Relaxed structures from a DFT study of a free-standing (11-20) film of 6 cation layers cut from α (corundum, R-3c) Ga2O3; indexed on a 5.0 × 5.0 × 13.4 Å cell, bare

They can include metastable forms, forms that only their symmetry keeps from distorting, and reference structures, such as a clean host or a free molecule. Many lattices were held, and may come from another functional. Learned potentials proposed many of the starting structures, and made any amorphous part.

A film (24 Ga and 36 O atoms), relaxed in r2SCAN+rVV10:
60
Lattice="5.3259 0 0 0.6492 7.2698 0 0 0 28.3" pbc="T T F"
O 4.668 3.468 7
O 3.061 6.314 6.993
O 5.332 0.746 7.095
Ga 3.551 0.462 7.638
Ga 0.668 2.529 7.849
Ga 3.662 4.68 7.842
Ga 1.419 6.451 7.953
O 1.654 4.416 8.317
O 2.41 1.683 8.46
O 4.967 6.338 8.715
O 5.381 1.945 9.538
O 3.791 4.324 9.744
O 2.306 6.588 9.69
Ga 1.543 1.097 10.349
Ga 1.89 4.67 10.276
Ga 3.976 2.606 10.511
Ga 4.284 6.178 10.467
O 3.468 0.731 11.116
O 2.078 2.905 11.106
O 5.806 5.403 11.367
O 3.153 5.461 11.95
O 0.814 0.715 12.135
O 4.744 2.913 12.215
Ga 4.263 1.023 12.901
Ga 1.322 2.558 12.89
Ga 4.608 4.684 12.94
Ga 1.666 6.209 12.869
O 1.189 4.331 13.634
O 5.093 6.536 13.661
O 2.789 1.788 13.86
O 5.452 1.788 14.439
O 2.431 6.536 14.639
O 3.852 4.331 14.666
Ga 1.6 1.023 15.398
Ga 3.985 2.558 15.41
Ga 1.945 4.684 15.36
Ga 4.329 6.209 15.431
O 2.081 2.913 16.085
O 3.477 0.715 16.165
O 0.491 5.461 16.35
O 3.143 5.403 16.933
O 0.805 0.731 17.184
O 4.741 2.905 17.194
Ga 1.313 2.606 17.789
Ga 1.622 6.178 17.833
Ga 4.206 1.097 17.951
Ga 4.553 4.67 18.023
O 1.129 4.324 18.556
O 4.969 6.588 18.61
O 2.719 1.945 18.762
O 2.304 6.338 19.585
O 5.073 1.683 19.84
O 4.317 4.416 19.983
Ga 4.083 6.451 20.347
Ga 3.332 2.529 20.451
Ga 1 4.68 20.458
Ga 0.888 0.462 20.662
O 2.669 0.746 21.205
O 2.006 3.468 21.3
O 5.724 6.314 21.307

A film (24 Ga and 36 O atoms), relaxed in r2SCAN+rVV10:
60
Lattice="5.3259 0 0 0.6492 7.2698 0 0 0 29.4" pbc="T T F"
O 4.691 3.483 7.008
O 3.088 6.331 7.002
O 5.356 0.761 7.099
Ga 3.577 0.478 7.65
Ga 3.685 4.695 7.849
Ga 0.693 2.543 7.853
Ga 1.444 6.466 7.958
O 1.678 4.433 8.322
O 2.434 1.701 8.468
O 4.994 6.357 8.726
O 5.403 1.959 9.541
O 3.816 4.343 9.75
O 2.331 6.604 9.697
Ga 1.915 4.689 10.282
Ga 1.564 1.113 10.355
Ga 3.998 2.622 10.512
Ga 4.313 6.197 10.479
O 3.49 0.751 11.126
O 2.098 2.924 11.107
O 0.506 5.421 11.377
O 3.179 5.478 11.958
O 0.835 0.735 12.142
O 4.763 2.934 12.216
Ga 4.286 1.051 12.914
Ga 1.341 2.584 12.886
Ga 1.689 6.226 12.875
Ga 4.628 4.699 12.954
O 1.213 4.349 13.639
O 5.114 6.558 13.671
O 2.808 1.815 13.868
O 5.474 1.823 14.439
O 2.455 6.553 14.636
O 3.871 4.339 14.681
Ga 1.651 1.061 15.357
Ga 1.985 4.676 15.364
Ga 4.34 6.238 15.43
Ga 4.038 2.576 15.47
O 2.118 2.926 16.131
O 3.519 0.739 16.188
O 0.493 5.411 16.325
O 3.127 5.454 16.937
O 0.866 0.779 17.099
O 4.713 2.924 17.259
Ga 1.311 2.543 17.809
Ga 1.574 6.278 17.755
Ga 4.166 1.069 18.044
Ga 4.617 4.79 17.988
O 5.15 6.57 18.541
O 1.191 4.238 18.62
O 2.673 1.786 18.972
O 2.352 6.406 19.532
O 5.411 1.741 19.627
O 4.042 4.271 19.766
Ga 2.294 4.671 20.037
Ga 1.605 0.795 20.166
Ga 5.071 3.148 20.791
O 1.443 3.799 21.425
O 1.808 0.938 21.966
Ga 2.559 2.505 22.2
O 4.226 2.979 22.398

A film (24 Ga and 36 O atoms), relaxed in r2SCAN+rVV10:
60
Lattice="5.3259 0 0 0.6492 7.2698 0 0 0 28.3" pbc="T T F"
O 0.958 0.136 7.002
O 3.213 4.558 6.996
O 0.293 2.856 7.098
Ga 2.073 3.14 7.644
Ga 2.615 6.194 7.842
Ga 4.955 1.071 7.852
Ga 4.855 4.421 7.956
O 4.622 6.457 8.318
O 3.213 1.918 8.466
O 1.307 4.534 8.72
O 0.246 1.658 9.539
O 3.971 4.286 9.693
O 2.485 6.549 9.744
Ga 4.386 6.202 10.28
Ga 4.089 2.507 10.357
Ga 1.657 1 10.504
Ga 1.992 4.695 10.47
O 3.552 0.696 11.109
O 2.162 2.872 11.116
O 5.799 5.476 11.37
O 3.131 5.417 11.949
O 4.814 2.888 12.139
O 0.885 0.692 12.211
Ga 4.305 1.036 12.896
Ga 1.364 2.572 12.897
Ga 4.614 4.669 12.88
Ga 1.672 6.195 12.93
O 1.195 4.336 13.636
O 5.099 6.541 13.661
O 2.835 1.798 13.86
O 0.165 1.801 14.439
O 3.875 4.328 14.639
O 2.453 6.532 14.663
Ga 1.636 1.028 15.402
Ga 4.02 2.563 15.404
Ga 1.976 4.674 15.37
Ga 4.361 6.2 15.42
O 2.114 2.908 16.088
O 3.51 0.711 16.161
O 0.517 5.452 16.351
O 3.174 5.393 16.93
O 0.836 0.729 17.183
O 4.772 2.904 17.191
Ga 1.342 2.601 17.794
Ga 1.655 6.176 17.83
Ga 4.235 1.093 17.943
Ga 4.586 4.668 18.02
O 1.161 4.322 18.556
O 5.001 6.585 18.607
O 2.752 1.942 18.76
O 2.338 6.338 19.58
O 5.107 1.682 19.836
O 4.349 4.413 19.982
Ga 4.116 6.451 20.343
Ga 3.364 2.527 20.448
Ga 1.027 4.675 20.458
Ga 0.921 0.46 20.657
O 2.702 0.745 21.203
O 2.037 3.465 21.298
O 5.757 6.312 21.304

A film (24 Ga and 36 O atoms), relaxed in r2SCAN+rVV10:
60
Lattice="5.3259 0 0 0.6492 7.2698 0 0 0 28.4" pbc="T T F"
O 0.922 0.168 7.005
O 3.177 4.588 6.997
O 5.583 2.889 7.099
Ga 2.038 3.17 7.645
Ga 2.574 6.222 7.845
Ga 4.919 1.106 7.853
Ga 4.82 4.455 7.957
O 4.586 6.487 8.319
O 3.178 1.949 8.468
O 1.274 4.568 8.72
O 0.212 1.691 9.54
O 3.936 4.316 9.694
O 2.451 6.581 9.746
Ga 4.352 6.235 10.28
Ga 4.054 2.539 10.358
Ga 1.622 1.032 10.508
Ga 1.959 4.726 10.472
O 3.519 0.729 11.112
O 2.127 2.904 11.121
O 5.765 5.505 11.371
O 3.096 5.447 11.95
O 4.78 2.921 12.14
O 0.856 0.723 12.215
Ga 4.278 1.071 12.897
Ga 1.332 2.61 12.904
Ga 4.582 4.702 12.877
Ga 1.642 6.223 12.938
O 1.158 4.37 13.655
O 5.066 6.573 13.654
O 2.807 1.839 13.868
O 5.468 1.84 14.435
O 3.83 4.37 14.639
O 2.412 6.564 14.665
Ga 1.615 1.063 15.398
Ga 3.995 2.611 15.394
Ga 1.926 4.713 15.41
Ga 4.325 6.215 15.401
O 3.509 0.726 16.128
O 2.097 2.937 16.132
O 5.787 5.464 16.382
O 3.127 5.463 16.941
O 0.851 0.735 17.158
O 4.754 2.931 17.158
Ga 4.287 1.046 17.847
Ga 1.317 2.614 17.855
Ga 4.58 4.708 17.953
Ga 1.677 6.228 17.952
O 1.154 4.354 18.623
O 5.102 6.577 18.622
O 2.806 1.831 18.77
O 5.47 1.831 19.516
O 3.838 4.394 19.73
O 2.419 6.541 19.72
Ga 1.736 1.106 20.331
Ga 3.882 2.548 20.333
Ga 1.759 4.628 20.428
Ga 4.526 6.297 20.434
O 3.445 0.724 21.11
O 2.174 2.926 21.111
O 5.804 5.46 21.403

A film (24 Ga and 36 O atoms), relaxed in r2SCAN+rVV10:
60
Lattice="5.3259 0 0 0.6492 7.2698 0 0 0 28.4" pbc="T T F"
O 0.933 0.158 7.017
O 3.19 4.582 7.01
O 0.269 2.879 7.113
Ga 2.05 3.163 7.655
Ga 4.933 1.095 7.867
Ga 2.589 6.216 7.86
Ga 4.832 4.446 7.971
O 4.597 6.48 8.334
O 3.191 1.942 8.479
O 1.284 4.558 8.733
O 0.221 1.681 9.555
O 3.944 4.308 9.707
O 2.461 6.572 9.761
Ga 4.362 6.225 10.296
Ga 4.06 2.529 10.366
Ga 1.628 1.022 10.527
Ga 1.967 4.715 10.484
O 3.527 0.721 11.123
O 2.133 2.895 11.14
O 5.773 5.494 11.384
O 3.104 5.435 11.965
O 0.864 0.712 12.232
O 4.783 2.912 12.153
Ga 4.282 1.072 12.906
Ga 1.335 2.602 12.928
Ga 4.583 4.687 12.897
Ga 1.647 6.208 12.948
O 1.153 4.365 13.673
O 5.071 6.572 13.653
O 2.805 1.823 13.889
O 5.455 1.828 14.446
O 3.815 4.372 14.662
O 2.423 6.548 14.683
Ga 1.585 1.041 15.43
Ga 3.97 2.596 15.406
Ga 1.928 4.71 15.442
Ga 4.319 6.249 15.377
O 2.065 2.931 16.142
O 3.494 0.723 16.172
O 5.767 5.475 16.353
O 3.091 5.439 17.037
O 0.828 0.666 17.139
O 4.735 2.964 17.136
Ga 4.701 4.762 17.795
Ga 4.212 1.062 17.928
Ga 1.272 2.573 17.861
Ga 1.739 6.274 18.127
O 1.093 4.334 18.734
O 5.086 6.516 18.679
O 2.741 1.901 18.801
O 5.42 1.698 19.296
O 2.583 6.642 19.827
Ga 1.806 1.238 20.337
O 3.512 4.136 20.53
Ga 4.45 6.401 20.518
Ga 4.483 2.537 20.736
Ga 1.635 4.405 20.651
O 3.508 0.964 21.213
O 0.996 2.706 21.329
O 5.817 5.613 21.39
